Trigonal SrRuTeO6 from first principles

This crystal was derived from SrPtTeO6 (P312; itself a constructed crystal) by replacing Pt by Ru, then rearranging the Te and Ru atoms into a pattern of space group P-31c.

r2SCAN: meta-GGA DFT (VASP), gave the structure
HSE06: hybrid DFT (VASP), at the r2SCAN geometry

Computing times, on virtual CPUs of a shared Intel Xeon server
Method | k-points | One run
r2SCAN (VASP) | 5×5×2 | not given
r2SCAN (GPAW) | 5×5×2 | 23 min on 8 CPUs
SCAN0 (VASP) | 3×3×1 | not given
HSE06 (VASP) | 3×3×1 | not given
PBEsol+DMFT (w2dynamics) | 8×8×4 | not given
One run is the wall time to compute the 18-atom cell from scratch, at fixed geometry with those k-points, plus any analysis of its bands, orbitals and charges, which differs between methods. DMFT's k-points and times are for primitive cells, which can have fewer atoms, and one run covers its bands and all the iterations of its loop.

Spin-orbit coupling is left out of the properties listed below, though the crystal holds Te. Bulk SrRuTeO6 (P-31c order) was computed with parallel spins. At its relaxed geometry under PBEsol, one antiparallel start ends within 15 meV per magnetic atom, so the true order is left open.

Method | Band gap (eV) | Formation energy (eV/atom) | Spin moment per atom (μB) | Volume per atom (Å³)
r2SCAN | 0.52 | −1.770 | 0.22 | 14.18
HSE06 | 1.98 | n/a | 0.22 | n/a

In r2SCAN the valence edge is mainly Ru d; the conduction edge is mainly Ru d. SCAN0 typically makes a semiconductor's gap 0.7 eV too wide. The hybrid SCAN0 in the program VASP disagrees on the band gap, giving 3.27 eV. N12 typically makes a semiconductor's gap 0.9 eV too narrow. N12 in the program VASP disagrees on the band gap, giving 0.00 eV. Dynamical mean-field theory (PBEsol+DMFT in w2dynamics; U = 4.8 eV and J = 0.62 eV on Ru d; a static U of 8 eV on O p and 2 eV on Te p) describes the paramagnet at 600 K. Such results depend on U and J, and a gap is typically 0.6 eV off. The paramagnet is an insulator, whose states are 76% Ru d just below the gap and 79% just above. It has a gap of about 0.5 eV and unscreened d moments of up to 1.7 μB.

At 0 K, the machine-learned potential MACE-MPA-0+D3(BJ) finds no imaginary vibration in a supercell of 72 atoms.

The crystal is trigonal (P-31c). Its primitive cell in extended XYZ format, in Å:
18
Lattice="5.2437 0 0 -2.6218 4.5412 0 0 0 10.7196" pbc="T T T"
O 1.991 0.031 3.771
O -0.631 4.502 9.131
O 4.218 1.703 3.771
O -0.965 1.738 9.131
O 1.657 2.795 3.771
O 1.596 2.831 9.131
O 3.587 2.795 1.589
O -1.596 2.831 6.948
O 3.252 0.031 1.589
O 0.631 4.502 6.948
O 1.026 1.703 1.589
O 0.965 1.738 6.948
Sr 2.622 4.537 0
Sr 2.622 4.537 5.36
Te 2.622 1.51 2.68
Te 0 3.024 8.04
Ru 2.622 1.51 8.04
Ru 0 3.024 2.68